Relaxed crystal structures

CaHPO4 (P1), relaxed in r2SCAN:
{"group": "P1", "cell": {"a": 6.63, "b": 6.913, "c": 7.003, "alpha": 75.92, "beta": 83.64, "gamma": 88.43}, "sites": [["Ca", "1a", 0, 0, 0], ["Ca", "1a", 0.1229, 0.4108, 0.5453], ["Ca", "1a", 0.395, 0.8995, 0.6055], ["Ca", "1a", 0.7236, 0.5485, 0.939], ["H", "1a", 0.3056, 0.2559, 0.218], ["H", "1a", 0.5622, 0.7005, 0.2961], ["H", "1a", 0.6759, 0.2366, 0.8138], ["H", "1a", 0.8261, 0.1736, 0.3173], ["P", "1a", 0.1833, 0.5012, 0.986], ["P", "1a", 0.5034, 0.9983, 0.0608], ["P", "1a", 0.6124, 0.4059, 0.4768], ["P", "1a", 0.9389, 0.9171, 0.5476], ["O", "1a", 0.0389, 0.6697, 0.0111], ["O", "1a", 0.0494, 0.0586, 0.6408], ["O", "1a", 0.0682, 0.3559, 0.9012], ["O", "1a", 0.0823, 0.7486, 0.5205], ["O", "1a", 0.2293, 0.3877, 0.2053], ["O", "1a", 0.3497, 0.9857, 0.9214], ["O", "1a", 0.3826, 0.5702, 0.8622], ["O", "1a", 0.4075, 0.0442, 0.252], ["O", "1a", 0.444, 0.2551, 0.5583], ["O", "1a", 0.5018, 0.6173, 0.4319], ["O", "1a", 0.6444, 0.816, 0.1], ["O", "1a", 0.6621, 0.177, 0.9615], ["O", "1a", 0.7299, 0.3813, 0.2838], ["O", "1a", 0.7374, 0.8486, 0.6676], ["O", "1a", 0.7601, 0.4045, 0.6313], ["O", "1a", 0.8982, 0.0382, 0.3293]]}

Na2CaP2O7 (P-1), relaxed in r2SCAN:
{"group": "P-1", "cell": {"a": 5.393, "b": 7.084, "c": 8.847, "alpha": 68.86, "beta": 89.38, "gamma": 89.13}, "sites": [["Na", "2i", 0.2366, 0.3695, 0.0524], ["Na", "2i", 0.27, 0.2948, 0.4844], ["Ca", "2i", 0.2339, 0.7499, 0.2172], ["P", "2i", 0.2474, 0.6179, 0.6727], ["P", "2i", 0.2914, 0.9286, 0.8102], ["O", "2i", 0.0113, 0.4473, 0.2618], ["O", "2i", 0.1592, 0.1323, 0.7488], ["O", "2i", 0.1656, 0.7695, 0.9535], ["O", "2i", 0.2722, 0.8531, 0.6563], ["O", "2i", 0.2825, 0.6294, 0.4989], ["O", "2i", 0.4329, 0.0546, 0.1639], ["O", "2i", 0.4554, 0.5021, 0.7845]]}

NaCaAl(PO4)(OH)F2 (P21/m), relaxed in r2SCAN:
{"group": "P2_1/m", "cell": {"a": 5.505, "b": 7.229, "c": 6.857, "beta": 107.83}, "sites": [["Na", "2e", 0.0196, 0.25, 0.5255], ["Ca", "2a", 0, 0, 0], ["Al", "2d", 0.5, 0, 0.5], ["H", "2e", 0.5254, 0.25, 0.7307], ["P", "2e", 0.5382, 0.25, 0.1343], ["O", "2e", 0.2615, 0.25, 0.9922], ["O", "2e", 0.4725, 0.25, 0.5814], ["O", "2e", 0.7291, 0.25, 0.0107], ["O", "4f", 0.4114, 0.5766, 0.7287], ["F", "4f", 0.1572, 0.0016, 0.3498]]}

Ca2Mg(PO4)2·2H2O (P-1), relaxed in r2SCAN:
{"group": "P-1", "cell": {"a": 5.438, "b": 5.718, "c": 6.779, "alpha": 107.44, "beta": 97.22, "gamma": 108.65}, "sites": [["Ca", "2i", 0.3479, 0.6987, 0.2391], ["Mg", "1a", 0, 0, 0], ["H", "2i", 0.0803, 0.1698, 0.6831], ["H", "2i", 0.1457, 0.1231, 0.3974], ["P", "2i", 0.3359, 0.6658, 0.7559], ["O", "2i", 0.0686, 0.9497, 0.2779], ["O", "2i", 0.1063, 0.666, 0.8719], ["O", "2i", 0.2799, 0.3769, 0.6144], ["O", "2i", 0.3655, 0.8425, 0.6244], ["O", "2i", 0.4038, 0.2543, 0.0713]]}
